Relaxed point defects in ScO4Zn2Cu (P-3m1)

Each is one defect in a periodic cell, named by the atoms that it adds and removes. Nearby atoms may have rearranged, and its site needn't be the most stable one. Unless it was free, the lattice is the bulk crystal's, which may come from another functional.

O in place of one Sc atom (Cu9O37Sc8Zn18, charge -5), loosely relaxed in r2SCAN:
72
Lattice="9.6754 0 0 4.8377 8.3791 0 0 0 10.8787" pbc="T T T"
Sc 6.488 0.003 0.032
Sc 4.799 2.823 0.031
Sc 8.079 2.773 0.033
Sc 11.257 2.775 0.149
Sc 9.696 5.578 0.173
Sc 12.903 5.635 0.15
O 8.015 4.669 1.038
O 6.644 7.346 0.981
O 9.645 7.496 1.035
O 3.252 1.858 1.109
O 6.416 1.888 1.114
O 4.864 4.654 1.105
O 9.615 2.122 1.185
O 11.306 4.655 1.191
O 12.657 7.383 1.187
Zn 6.422 7.465 2.817
Zn 8.008 4.668 2.921
Zn 9.636 7.488 2.92
Zn 3.209 1.863 2.995
Zn 6.414 1.884 3.02
Zn 9.635 1.88 3.03
Zn 4.828 4.668 2.991
Zn 12.86 7.469 3.035
Zn 11.264 4.663 3.092
O 6.429 5.632 3.576
O 9.623 5.619 3.611
O 4.843 8.376 3.564
O 8.017 8.376 3.58
O 6.39 0.027 3.677
O 4.805 2.815 3.682
O 8.013 2.833 3.679
O 11.281 2.789 3.684
O 12.898 5.591 3.683
Cu 3.265 0.046 5.388
Cu 9.618 0.036 5.382
Cu 6.429 5.53 5.384
Cu 9.626 5.616 5.447
Cu 4.76 2.839 5.514
Cu 11.286 2.812 5.508
Cu 8.034 2.858 5.502
Cu 12.877 5.565 5.507
Cu 11.214 8.372 5.499
O 3.287 0.072 7.176
O 9.56 0.064 7.179
O 6.417 5.494 7.172
O 4.763 2.833 7.344
O 8.053 2.828 7.321
O 11.256 2.803 7.314
O 9.632 5.609 7.27
O 12.868 5.595 7.313
O 11.251 8.366 7.319
Zn 7.959 6.576 7.925
Zn 1.554 0.807 7.993
Zn 8.031 0.947 7.968
Zn 4.819 0.964 7.958
Zn 6.41 3.723 7.955
Zn 9.676 3.762 7.993
Zn 11.255 6.497 7.994
Zn 4.914 6.626 7.988
Zn 3.15 3.761 8.082
O 6.509 7.414 9.067
O 1.936 1.413 9.738
O 4.574 6.011 9.737
O 7.836 1.072 9.821
O 8.421 6.323 9.821
O 4.836 0.954 9.866
O 6.431 3.725 9.86
O 9.691 3.73 9.905
O 11.294 6.508 9.904
O 3.187 3.753 9.986
Sc 6.401 5.789 10.578
Sc 7.875 8.322 10.576

Cu in place of one O atom (Cu10O35Sc9Zn18, charge +1), loosely relaxed in r2SCAN:
72
Lattice="9.6754 0 0 4.8377 8.3791 0 0 0 10.8787" pbc="T T T"
Sc 1.629 2.789 0.002
Sc 6.453 5.583 0.015
Sc 8.07 8.37 0.023
O 6.462 1.844 1.001
O 3.245 1.862 1.024
O 4.84 4.64 1.016
O 8.076 4.64 1.018
O 11.301 4.645 1.024
O 9.697 7.439 1.027
O 12.917 7.445 1.031
O 9.684 1.83 1.053
O 6.433 7.456 1.081
Zn 6.448 1.872 2.934
Zn 13.015 7.423 2.947
Zn 9.742 1.674 3.003
Zn 3.251 1.861 2.97
Zn 11.294 4.619 2.971
Zn 4.857 4.651 2.966
Zn 8.077 4.663 2.961
Zn 9.676 7.415 2.965
Zn 6.311 7.555 3.038
O 1.61 2.751 3.58
O 4.861 2.793 3.597
O 8.102 2.772 3.581
O 3.234 5.582 3.573
O 6.461 5.627 3.555
O 9.696 5.568 3.602
O 8.074 8.367 3.576
O 11.304 8.372 3.604
Cu 8.415 0.604 4.722
Cu 5.558 8.127 5.331
Cu 1.606 2.739 5.423
Cu 4.853 2.789 5.434
Cu 8.079 2.89 5.422
Cu 9.685 5.586 5.439
Cu 12.916 5.622 5.414
Cu 6.452 5.669 5.39
Cu 11.11 8.298 5.45
Cu 8.056 8.366 5.414
O 6.465 5.597 7.229
O 4.896 8.365 7.163
O 1.615 2.784 7.261
O 4.85 2.796 7.268
O 8.071 2.803 7.252
O 3.239 5.599 7.252
O 9.669 5.582 7.275
O 8.066 8.373 7.251
O 11.269 8.367 7.275
Zn 8.106 0.906 7.811
Zn 1.617 0.936 7.911
Zn 4.828 0.943 7.901
Zn 3.228 3.732 7.857
Zn 6.458 3.739 7.884
Zn 9.69 3.72 7.899
Zn 4.85 6.531 7.878
Zn 8.065 6.519 7.913
Zn 11.294 6.498 7.888
O 4.837 0.914 9.844
O 8.085 0.916 9.794
O 3.23 3.717 9.818
O 6.468 3.729 9.834
O 9.687 3.707 9.848
O 4.853 6.505 9.829
O 11.303 6.504 9.831
O 1.627 0.919 9.853
O 8.061 6.515 9.862
Sc 4.844 2.788 10.844
Sc 4.848 8.366 10.847
Sc 11.301 8.364 10.839
Sc 8.075 2.776 10.859
Sc 3.23 5.57 10.858
Sc 9.696 5.578 10.869

Cu in place of one O atom (Cu10O35Sc9Zn18, charge +3), loosely relaxed in r2SCAN:
72
Lattice="9.6754 0 0 4.8377 8.3791 0 0 0 10.8787" pbc="T T T"
O 6.457 1.883 0.928
O 4.817 4.64 0.949
O 8.044 4.604 0.934
O 12.92 7.443 0.926
O 6.398 7.453 0.933
O 3.18 1.883 0.957
O 11.287 4.603 0.964
O 9.663 7.44 0.987
Zn 3.129 1.849 2.915
Zn 6.336 1.841 2.867
Zn 4.817 4.646 2.919
Zn 11.226 4.576 2.925
Zn 8.06 4.694 2.885
Zn 6.483 7.423 2.881
Zn 12.809 7.369 2.864
Zn 9.646 7.434 2.962
O 3.199 0.002 3.547
Cu 8.981 1.46 3.494
O 4.778 2.779 3.527
O 6.433 5.577 3.503
O 9.664 5.569 3.544
O 12.858 5.553 3.529
O 11.269 8.378 3.528
O 7.868 2.895 3.58
O 4.824 8.153 3.572
O 1.641 2.804 3.742
Zn 10.34 2.178 5.341
Cu 2.658 3.455 5.331
Cu 6.471 5.607 5.338
Cu 3.176 0.008 5.385
Cu 6.456 0 5.371
Cu 4.931 2.744 5.359
Cu 7.942 2.887 5.421
Cu 9.672 5.549 5.382
Cu 12.919 5.733 5.36
Cu 4.853 8.186 5.417
O 11.235 2.75 7.065
O 3.22 0.007 7.227
O 6.47 0.008 7.214
O 4.86 2.764 7.198
O 6.485 5.598 7.177
O 9.688 5.57 7.224
O 12.894 5.621 7.198
O 0.024 0.003 7.251
O 8.086 2.798 7.254
Zn 4.849 0.908 7.84
Zn 8.066 0.924 7.841
Zn 3.262 3.742 7.761
Zn 6.442 3.751 7.768
Zn 4.87 6.483 7.779
Zn 8.085 6.521 7.839
Zn 11.277 6.534 7.842
Zn 1.649 0.927 7.893
Zn 9.701 3.746 7.876
O 3.218 3.721 9.71
O 6.391 3.741 9.733
O 4.824 6.457 9.74
O 4.819 0.924 9.797
O 1.537 0.969 9.846
O 8.111 0.957 9.826
O 9.673 3.64 9.836
O 8.053 6.508 9.8
O 11.274 6.503 9.798
Sc 7.907 2.864 10.648
Sc 1.729 2.862 10.695
Sc 4.819 8.208 10.656
Sc 4.818 2.776 10.836
Sc 6.446 5.579 10.847
Sc 9.664 5.586 10.836
Sc 12.876 5.574 10.842
Sc 8.06 8.365 10.833
Sc 11.266 8.367 10.816

Cu in place of one O atom (Cu10O35Sc9Zn18, charge -1), loosely relaxed in r2SCAN:
72
Lattice="9.6754 0 0 4.8377 8.3791 0 0 0 10.8787" pbc="T T T"
Sc 8.067 8.373 0.014
Sc 11.28 8.372 0.012
Sc 1.609 2.764 0.077
Sc 8.064 2.762 0.072
O 6.4 7.452 0.888
O 12.945 7.453 0.888
O 9.674 1.776 0.997
O 4.836 4.622 1.031
O 8.069 4.661 1.029
O 11.279 4.666 1.028
O 9.673 7.422 1.044
O 3.264 1.855 1.075
O 6.411 1.854 1.071
Zn 6.195 7.528 2.826
Zn 13.138 7.522 2.821
Zn 9.684 1.48 3.028
Zn 3.218 1.807 3.021
Zn 6.466 1.805 3.018
Zn 4.842 4.614 2.968
Zn 8.082 4.609 2.97
Zn 11.266 4.618 2.97
Zn 9.666 7.438 3.011
O 8.131 2.715 3.533
O 11.232 2.727 3.532
O 6.461 5.6 3.506
O 12.894 5.594 3.514
O 7.952 8.29 3.511
O 11.388 8.285 3.507
O 4.844 2.753 3.618
O 9.673 5.564 3.607
Cu 4.804 7.55 4.83
Cu 6.443 5.675 5.345
Cu 4.836 2.799 5.448
Cu 8.057 2.815 5.379
Cu 11.31 2.852 5.378
Cu 9.678 5.573 5.44
Cu 12.9 5.652 5.354
Cu 7.837 8.324 5.364
Cu 11.508 8.318 5.36
Cu 9.721 1.112 5.853
O 3.23 0.016 7.21
O 6.453 0.016 7.207
O 8.037 2.88 7.236
O 11.316 2.892 7.233
O 6.456 5.604 7.194
O 12.893 5.598 7.2
O 4.84 2.811 7.28
O 9.673 5.606 7.274
Zn 4.837 6.608 7.697
Zn 4.843 0.927 7.862
Zn 1.669 1.001 7.859
Zn 8.026 0.993 7.851
Zn 9.674 3.748 7.918
Zn 3.253 3.777 7.922
Zn 6.432 3.78 7.918
Zn 8.047 6.548 7.866
Zn 11.3 6.548 7.864
O 9.684 0.064 8.219
O 4.836 0.914 9.819
O 1.779 1.032 9.849
O 7.893 1.028 9.845
O 6.457 3.701 9.849
O 4.836 6.323 9.775
O 8.071 6.505 9.812
O 11.275 6.504 9.809
O 3.217 3.7 9.85
O 9.676 3.693 9.859
Sc 4.835 8.364 10.442
Sc 4.835 2.773 10.865
Sc 3.237 5.57 10.853
Sc 6.434 5.569 10.855
Sc 9.673 5.573 10.859

Cu in place of one O atom (Cu10O35Sc9Zn18, charge -3), loosely relaxed in r2SCAN:
72
Lattice="9.6754 0 0 4.8377 8.3791 0 0 0 10.8787" pbc="T T T"
Sc 3.241 0.003 0.016
Sc 6.434 0.005 0.01
Sc 1.621 2.802 0.019
Sc 8.05 2.799 0.01
Sc 3.229 5.559 0.005
Sc 6.446 5.557 0.008
O 9.672 1.816 0.873
O 6.41 7.465 0.866
O 12.939 7.466 0.855
O 8.088 4.663 1.019
O 11.267 4.663 1.026
O 9.675 7.431 1.038
O 3.261 1.871 1.057
O 6.412 1.869 1.056
O 4.834 4.617 1.069
Zn 9.649 1.726 2.849
Zn 6.25 7.478 2.81
Zn 13.084 7.503 2.79
Zn 3.188 1.879 3.023
Zn 6.475 1.885 3.033
Zn 8.053 4.639 3.039
Zn 11.302 4.64 3.038
Zn 9.668 7.458 3.01
Zn 4.84 4.708 3.084
O 8.086 2.795 3.542
O 11.245 2.784 3.526
O 6.49 5.623 3.533
O 12.863 5.643 3.527
O 7.993 8.345 3.5
O 11.344 8.343 3.497
O 4.826 2.787 3.626
O 9.681 5.604 3.605
Cu 9.665 0.001 4.347
Cu 8.471 1.948 5.38
Cu 1.194 1.998 5.368
Cu 9.692 5.68 5.432
Cu 6.042 6.424 5.367
Cu 13.322 6.377 5.369
Cu 11.506 8.343 5.357
Cu 7.841 8.362 5.361
Cu 4.818 2.713 5.451
Cu 4.863 8.374 6.454
O 1.64 2.832 7.191
O 8.04 2.839 7.195
O 6.505 5.55 7.207
O 12.86 5.563 7.209
O 8.077 8.373 7.222
O 11.286 8.367 7.22
O 4.833 2.773 7.284
O 9.684 5.605 7.26
Zn 3.205 3.749 7.844
Zn 6.473 3.742 7.842
Zn 9.675 3.697 7.795
Zn 4.853 6.367 7.844
Zn 4.847 0.904 7.864
Zn 1.718 1.038 7.911
Zn 7.988 1.033 7.89
Zn 8.041 6.5 7.852
Zn 11.319 6.503 7.862
O 0.013 0.007 8.354
O 4.836 0.922 9.819
O 7.868 1.035 9.844
O 3.227 3.716 9.832
O 6.442 3.715 9.836
O 9.679 3.732 9.797
O 4.839 6.292 9.833
O 8.076 6.519 9.817
O 11.275 6.516 9.818
O 1.805 1.036 9.858
Sc 4.834 8.371 10.474
Sc 9.675 5.577 10.841
Sc 4.836 2.796 10.875

Cu in place of one O atom (Cu10O35Sc9Zn18, charge +2, atomic moments summing to 0.8 μB), loosely relaxed in r2SCAN:
72
Lattice="9.6754 0 0 4.8377 8.3791 0 0 0 10.8787" pbc="T T T"
O 3.179 1.883 0.947
O 6.452 1.874 0.929
O 8.045 4.612 0.941
O 11.285 4.604 0.949
O 12.912 7.443 0.924
O 6.404 7.452 0.937
O 4.814 4.643 0.974
O 9.661 7.439 0.98
Zn 3.132 1.847 2.915
Zn 6.356 1.828 2.875
Zn 11.225 4.58 2.916
Zn 8.06 4.689 2.896
Zn 6.482 7.423 2.892
Zn 12.813 7.384 2.868
Zn 4.81 4.641 2.951
Zn 9.648 7.432 2.957
Cu 9.038 1.483 3.439
O 4.791 2.767 3.524
O 6.434 5.574 3.511
O 9.665 5.574 3.536
O 12.852 5.562 3.524
O 4.822 8.138 3.548
O 8.046 8.376 3.534
O 11.261 8.367 3.538
O 7.864 2.892 3.553
O 1.64 2.806 3.685
Cu 2.654 3.427 5.275
Cu 6.466 5.596 5.348
Cu 3.193 0.001 5.379
Cu 6.453 0 5.382
Zn 10.321 2.199 5.37
Cu 4.947 2.746 5.362
Cu 7.915 2.869 5.413
Cu 9.666 5.558 5.38
Cu 12.922 5.73 5.363
Cu 4.835 8.182 5.41
O 11.268 2.78 7.149
O 3.221 0.004 7.227
O 6.467 0.008 7.228
O 4.874 2.768 7.204
O 6.486 5.6 7.188
O 9.681 5.576 7.229
O 12.899 5.632 7.205
O 8.052 2.803 7.272
O 4.845 8.354 7.27
Zn 3.254 3.74 7.734
Zn 1.63 0.933 7.849
Zn 4.842 0.916 7.837
Zn 8.076 0.932 7.838
Zn 6.437 3.76 7.784
Zn 4.87 6.478 7.787
Zn 8.085 6.526 7.84
Zn 11.278 6.527 7.839
Zn 9.688 3.734 7.851
O 3.247 3.736 9.711
O 4.816 0.926 9.799
O 1.535 0.964 9.835
O 8.115 0.962 9.841
O 9.665 3.638 9.838
O 6.391 3.746 9.753
O 4.83 6.453 9.756
O 8.049 6.507 9.803
O 11.271 6.501 9.8
Sc 1.743 2.868 10.662
Sc 7.906 2.868 10.668
Sc 4.824 8.209 10.666
Sc 4.817 2.781 10.846
Sc 9.662 5.578 10.831
Sc 12.877 5.571 10.845
Sc 8.051 8.369 10.829
Sc 11.265 8.367 10.809
Sc 6.445 5.578 10.865

Cu in place of one O atom (Cu10O35Sc9Zn18, charge -2, atomic moments summing to 0.8 μB), loosely relaxed in r2SCAN:
72
Lattice="9.6754 0 0 4.8377 8.3791 0 0 0 10.8787" pbc="T T T"
Sc 4.834 2.773 0.009
Sc 8.056 8.375 0.015
Sc 11.29 8.375 0.015
Sc 1.606 2.759 0.06
Sc 8.069 2.76 0.058
O 6.4 7.458 0.915
O 12.951 7.459 0.909
O 9.674 1.79 1.003
O 8.085 4.662 1.01
O 11.267 4.661 1.014
O 9.674 7.425 1.043
O 3.256 1.85 1.077
O 6.418 1.852 1.073
O 4.837 4.619 1.054
Zn 8.101 4.638 2.95
Zn 6.173 7.526 2.887
Zn 13.177 7.534 2.875
Zn 9.674 1.532 3.039
Zn 3.208 1.826 3.026
Zn 6.475 1.831 3.024
Zn 11.254 4.637 2.954
Zn 4.842 4.653 3.009
Zn 9.675 7.462 3.007
O 8.11 2.771 3.526
O 11.245 2.766 3.523
O 6.497 5.583 3.497
O 12.861 5.592 3.497
O 7.955 8.306 3.513
O 11.397 8.307 3.507
O 4.84 2.764 3.613
O 9.679 5.595 3.611
Cu 4.821 7.41 4.966
Cu 4.836 2.799 5.446
Cu 8.038 2.876 5.385
Cu 11.322 2.885 5.382
Cu 6.491 5.606 5.363
Cu 9.679 5.584 5.446
Cu 12.848 5.595 5.362
Cu 7.843 8.322 5.366
Cu 11.51 8.321 5.362
Cu 9.688 1.126 5.639
O 3.217 0.013 7.214
O 6.46 0.013 7.212
O 11.327 2.888 7.249
O 6.485 5.557 7.234
O 12.862 5.554 7.231
O 4.837 2.784 7.28
O 8.025 2.885 7.255
O 9.675 5.61 7.283
Zn 4.836 6.638 7.473
Zn 1.606 0.988 7.798
Zn 8.071 0.986 7.8
Zn 4.839 0.907 7.872
Zn 9.675 3.738 7.902
Zn 3.261 3.751 7.945
Zn 6.417 3.753 7.944
Zn 8.039 6.542 7.872
Zn 11.311 6.544 7.872
O 9.677 0.016 8.247
O 4.837 0.916 9.826
O 1.78 1.03 9.832
O 7.894 1.028 9.833
O 9.678 3.695 9.849
O 4.836 6.317 9.787
O 8.07 6.516 9.818
O 11.282 6.515 9.817
O 3.227 3.694 9.87
O 6.445 3.694 9.873
Sc 4.838 8.35 10.429
Sc 9.675 5.576 10.847
Sc 3.249 5.576 10.862
Sc 6.425 5.578 10.862

Cu in place of one O atom (Cu10O35Sc9Zn18, charge -4, atomic moments summing to 0.8 μB), loosely relaxed in r2SCAN:
72
Lattice="9.6754 0 0 4.8377 8.3791 0 0 0 10.8787" pbc="T T T"
Sc 3.231 0.006 0.012
Sc 6.443 0.005 0.014
Sc 1.623 2.8 0.009
Sc 4.835 2.799 0.015
Sc 8.052 2.8 0.006
Sc 3.231 5.562 0.019
Sc 6.444 5.564 0.019
O 9.674 1.817 0.862
O 6.408 7.469 0.868
O 12.944 7.469 0.864
O 8.091 4.663 1.018
O 11.261 4.663 1.022
O 9.673 7.42 1.006
O 3.255 1.873 1.057
O 6.421 1.875 1.052
O 4.837 4.619 1.083
Zn 9.673 1.718 2.846
Zn 6.275 7.507 2.829
Zn 13.065 7.502 2.825
Zn 3.186 1.876 3.039
Zn 6.491 1.875 3.037
Zn 8.048 4.639 3.043
Zn 11.295 4.641 3.041
Zn 9.666 7.446 2.977
Zn 4.839 4.715 3.108
O 8.101 2.797 3.526
O 11.249 2.799 3.518
O 6.491 5.627 3.528
O 12.858 5.622 3.522
O 8.031 8.346 3.466
O 11.31 8.341 3.458
O 4.839 2.788 3.624
O 9.674 5.602 3.605
Cu 9.671 0 4.346
Cu 1.21 1.913 5.368
Cu 8.454 1.913 5.372
Cu 9.684 5.688 5.433
Cu 6.057 6.453 5.375
Cu 13.311 6.457 5.375
Cu 7.78 8.369 5.362
Cu 11.564 8.355 5.352
Cu 4.829 2.704 5.453
Cu 4.851 8.37 6.452
O 8.038 2.847 7.203
O 11.315 2.853 7.202
O 6.496 5.545 7.221
O 12.856 5.544 7.22
O 11.255 8.366 7.248
O 4.838 2.771 7.288
O 9.676 5.606 7.263
O 8.104 8.371 7.255
Zn 3.208 3.739 7.849
Zn 6.472 3.739 7.849
Zn 9.675 3.695 7.782
Zn 4.839 6.372 7.835
Zn 8.032 6.507 7.847
Zn 11.321 6.505 7.846
Zn 4.845 0.91 7.899
Zn 1.706 1.028 7.859
Zn 7.983 1.018 7.854
O 0.007 -0.001 8.374
O 1.812 1.044 9.836
O 7.865 1.039 9.833
O 3.236 3.719 9.84
O 6.438 3.718 9.844
O 9.678 3.729 9.791
O 4.837 6.283 9.837
O 8.07 6.514 9.818
O 11.283 6.514 9.816
O 4.838 0.933 9.851
Sc 4.84 8.371 10.465
Sc 9.676 5.572 10.826

Zn in place of one O atom (Cu9O35Sc9Zn19, charge +2), loosely relaxed in r2SCAN:
72
Lattice="9.6754 0 0 4.8377 8.3791 0 0 0 10.8787" pbc="T T T"
Sc 8.068 2.79 0
O 3.232 1.855 1.009
O 6.451 1.857 1.014
O 4.842 4.648 1.008
O 8.069 4.647 1.023
O 11.299 4.646 1.017
O 9.68 7.44 1.021
O 9.683 1.829 1.06
O 6.444 7.45 1.053
O 12.929 7.456 1.063
Zn 6.445 1.866 2.942
Zn 9.721 7.395 2.949
Zn 9.727 1.725 2.99
Zn 3.254 1.855 2.952
Zn 4.856 4.638 2.951
Zn 8.129 4.63 2.953
Zn 11.334 4.629 2.963
Zn 6.466 7.443 2.973
Zn 13.038 7.483 2.994
O 1.614 2.747 3.575
O 8.102 2.749 3.606
O 4.856 2.787 3.598
O 3.264 5.616 3.57
O 6.494 5.55 3.563
O 9.722 5.556 3.609
O 8.12 8.361 3.569
O 11.327 8.368 3.602
Zn 8.602 0.623 5.144
Cu 5.691 7.862 5.275
Cu 4.838 2.797 5.43
Cu 11.278 2.778 5.41
Cu 8.046 2.918 5.435
Cu 6.466 5.553 5.391
Cu 9.685 5.574 5.44
Cu 12.922 5.624 5.405
Cu 11.163 8.34 5.433
Cu 8.081 8.375 5.397
O 9.624 0.029 7.031
O 3.182 0.001 7.226
O 11.257 2.797 7.242
O 6.427 5.61 7.221
O 12.883 5.612 7.237
O 6.418 0.008 7.255
O 4.819 2.802 7.26
O 8.04 2.818 7.258
O 9.653 5.597 7.271
Zn 1.555 0.942 7.859
Zn 4.789 0.947 7.889
Zn 8.031 0.95 7.922
Zn 3.196 3.743 7.855
Zn 9.671 3.739 7.907
Zn 6.411 3.752 7.894
Zn 8.042 6.525 7.901
Zn 11.273 6.514 7.903
Zn 4.803 6.558 7.859
O 1.604 0.913 9.806
O 4.845 0.916 9.826
O 8.076 0.919 9.835
O 3.222 3.725 9.812
O 6.464 3.721 9.83
O 9.677 3.707 9.847
O 4.847 6.528 9.804
O 8.058 6.514 9.84
O 11.304 6.519 9.842
Sc 4.835 2.79 10.841
Sc 1.625 2.787 10.862
Sc 3.233 5.578 10.863
Sc 6.452 5.576 10.864
Sc 9.686 5.58 10.863
Sc 4.847 8.369 10.86
Sc 8.073 8.376 10.859
Sc 11.289 8.369 10.877

Zn in place of one O atom (Cu9O35Sc9Zn19, charge +4), loosely relaxed in r2SCAN:
72
Lattice="9.6754 0 0 4.8377 8.3791 0 0 0 10.8787" pbc="T T T"
Sc 4.837 2.74 0.006
Sc 3.228 5.539 0.051
Sc 6.447 5.54 0.052
O 3.168 1.858 0.972
O 6.508 1.859 0.966
O 4.838 4.604 1.031
O 6.398 7.438 0.967
O 9.675 7.407 1.012
O 12.954 7.438 0.966
O 8.169 4.469 1.122
O 11.187 4.472 1.121
Zn 9.678 3.647 2.197
Zn 3.2 1.895 2.927
Zn 6.476 1.895 2.92
Zn 6.436 7.585 2.899
Zn 12.91 7.585 2.897
Zn 4.836 4.643 2.967
Zn 9.672 7.5 2.973
Zn 7.843 4.869 3.242
Zn 11.501 4.878 3.25
O 4.841 2.791 3.533
O 8.156 2.891 3.513
O 11.193 2.896 3.507
O 9.671 5.548 3.536
O 3.216 0.048 3.572
O 6.456 0.049 3.568
O 3.389 5.767 3.621
O 6.285 5.767 3.621
O 4.835 8.357 3.67
Zn 9.676 1.768 4.213
Cu 3.224 0 5.419
Cu 6.45 0 5.415
Cu 4.845 2.742 5.371
Cu 1.715 2.96 5.41
Cu 7.958 2.955 5.418
Cu 9.671 5.542 5.414
Cu 3.311 5.693 5.458
Cu 6.374 5.694 5.457
Cu 4.823 8.104 5.526
O 4.839 2.734 7.205
O 1.63 2.784 7.245
O 8.045 2.782 7.254
O 6.473 5.57 7.274
O 9.674 5.552 7.259
O 12.882 5.568 7.275
O 8.059 8.345 7.262
O 11.289 8.342 7.259
O 4.836 8.311 7.358
Zn 1.62 0.908 7.822
Zn 8.052 0.905 7.823
Zn 3.274 3.707 7.791
Zn 6.404 3.71 7.791
Zn 9.676 3.694 7.844
Zn 4.838 0.89 7.855
Zn 4.841 6.425 7.855
Zn 8.073 6.496 7.887
Zn 11.28 6.493 7.881
O 1.564 0.923 9.84
O 4.838 0.901 9.832
O 8.111 0.922 9.84
O 3.282 3.739 9.78
O 6.392 3.74 9.781
O 4.84 6.366 9.829
O 9.677 3.622 9.854
O 8.046 6.44 9.872
O 11.306 6.44 9.867
Sc 1.771 2.812 10.601
Sc 7.906 2.812 10.598
Sc 4.838 8.171 10.625
Sc 9.677 5.589 10.804
Sc 8.067 8.346 10.855
Sc 11.283 8.344 10.852

Zn in place of one O atom (Cu9O35Sc9Zn19, charge -2), loosely relaxed in r2SCAN:
72
Lattice="9.6754 0 0 4.8377 8.3791 0 0 0 10.8787" pbc="T T T"
Sc 1.619 2.804 0.049
Sc 8.081 8.375 0.045
O 12.945 7.469 0.844
O 9.655 1.81 0.896
O 6.4 7.45 0.893
O 6.416 1.873 1.046
O 4.832 4.616 1.045
O 8.076 4.659 1.023
O 11.276 4.667 1.045
O 9.681 7.427 1.043
O 3.268 1.882 1.054
Zn 9.526 1.77 2.837
Zn 6.301 7.365 2.832
Zn 12.995 7.509 2.75
Zn 3.175 1.839 2.997
Zn 6.448 1.882 3.031
Zn 8.038 4.641 3.043
Zn 11.266 4.627 3.022
Zn 4.847 4.655 3.03
Zn 9.638 7.446 3.016
O 11.188 2.733 3.492
O 12.867 5.644 3.493
O 7.96 8.327 3.492
O 11.315 8.331 3.491
O 4.78 2.767 3.612
O 8.032 2.813 3.594
O 6.453 5.553 3.591
O 9.674 5.589 3.615
Zn 14.461 8.346 4.358
Cu 8.579 1.926 5.387
Cu 1.46 2.523 5.377
Cu 4.744 2.737 5.44
Cu 9.757 5.637 5.445
Cu 12.957 5.79 5.356
Cu 5.953 6.472 5.386
Cu 11.472 8.328 5.354
Cu 7.798 8.375 5.377
Cu 0.216 0.127 6.443
O 3.287 0.004 7.241
O 1.651 2.835 7.24
O 8.073 2.848 7.165
O 6.505 5.564 7.161
O 12.909 5.614 7.222
O 11.319 8.367 7.22
O 4.833 2.787 7.272
O 9.709 5.6 7.277
Zn 8.031 1.029 7.845
Zn 6.489 3.746 7.787
Zn 9.664 3.711 7.845
Zn 4.91 6.436 7.843
Zn 8.051 6.502 7.846
Zn 4.898 0.919 7.862
Zn 3.244 3.776 7.86
Zn 11.316 6.531 7.883
Zn 1.834 1.054 7.991
O 0.072 0.035 8.319
O 4.831 0.918 9.82
O 7.884 1.025 9.816
O 3.212 3.717 9.821
O 6.443 3.716 9.799
O 9.687 3.726 9.823
O 4.834 6.312 9.818
O 8.073 6.52 9.821
O 11.276 6.507 9.825
O 1.8 1.036 9.906
Sc 4.838 8.377 10.475
Sc 6.433 0.011 10.872
Sc 4.838 2.791 10.856
Sc 8.04 2.798 10.867
Sc 3.23 5.56 10.871
Sc 6.446 5.556 10.866
Sc 9.669 5.577 10.853

Zn in place of one O atom (Cu9O35Sc9Zn19, charge -4), loosely relaxed in r2SCAN:
72
Lattice="9.6754 0 0 4.8377 8.3791 0 0 0 10.8787" pbc="T T T"
Sc 3.239 0.011 0.008
Sc 6.437 0.007 0.012
Sc 1.628 2.796 0.01
Sc 4.835 2.791 0.006
Sc 8.047 2.796 0.015
Sc 3.225 5.566 0.01
Sc 6.448 5.564 0.007
O 9.676 1.81 0.877
O 6.406 7.468 0.872
O 12.946 7.47 0.873
O 8.088 4.67 1.015
O 11.263 4.666 1.018
O 9.673 7.417 1.01
O 3.256 1.877 1.051
O 6.418 1.879 1.05
O 4.837 4.618 1.051
Zn 9.683 1.78 2.838
Zn 6.386 7.488 2.833
Zn 12.958 7.477 2.837
Zn 3.194 1.843 3.048
Zn 6.481 1.843 3.048
Zn 4.838 4.688 3.046
Zn 8.055 4.651 3.021
Zn 11.289 4.652 3.022
Zn 9.671 7.445 3.011
O 8.093 2.807 3.5
O 11.263 2.812 3.497
O 6.478 5.603 3.509
O 12.872 5.595 3.495
O 8.065 8.343 3.484
O 11.281 8.343 3.48
O 4.839 2.791 3.619
O 9.673 5.584 3.622
Zn 4.835 8.374 4.323
Cu 7.299 0.009 5.377
Cu 8.46 2.102 5.379
Cu 10.857 2.056 5.381
Cu 4.834 2.787 5.444
Cu 9.678 5.591 5.45
Cu 3.661 6.325 5.384
Cu 6.057 6.278 5.387
Cu 7.215 8.368 5.38
Cu 0.006 0.001 6.424
O 8.052 2.845 7.236
O 11.301 2.852 7.236
O 6.489 5.546 7.243
O 12.859 5.542 7.235
O 8.123 8.363 7.24
O 11.232 8.366 7.235
O 4.839 2.793 7.275
O 9.675 5.587 7.278
Zn 1.732 1 7.844
Zn 7.948 0.994 7.85
Zn 9.677 3.699 7.841
Zn 4.833 6.383 7.85
Zn 8.04 6.533 7.839
Zn 11.315 6.532 7.834
Zn 4.84 0.91 7.852
Zn 3.207 3.734 7.851
Zn 6.473 3.733 7.852
O 4.836 8.377 8.351
O 4.839 0.938 9.835
O 1.801 1.038 9.835
O 7.872 1.04 9.84
O 3.231 3.718 9.836
O 6.444 3.714 9.837
O 9.676 3.725 9.823
O 4.837 6.297 9.839
O 8.066 6.512 9.822
O 11.284 6.514 9.819
Sc 9.674 0 10.46
Sc 9.677 5.582 10.827
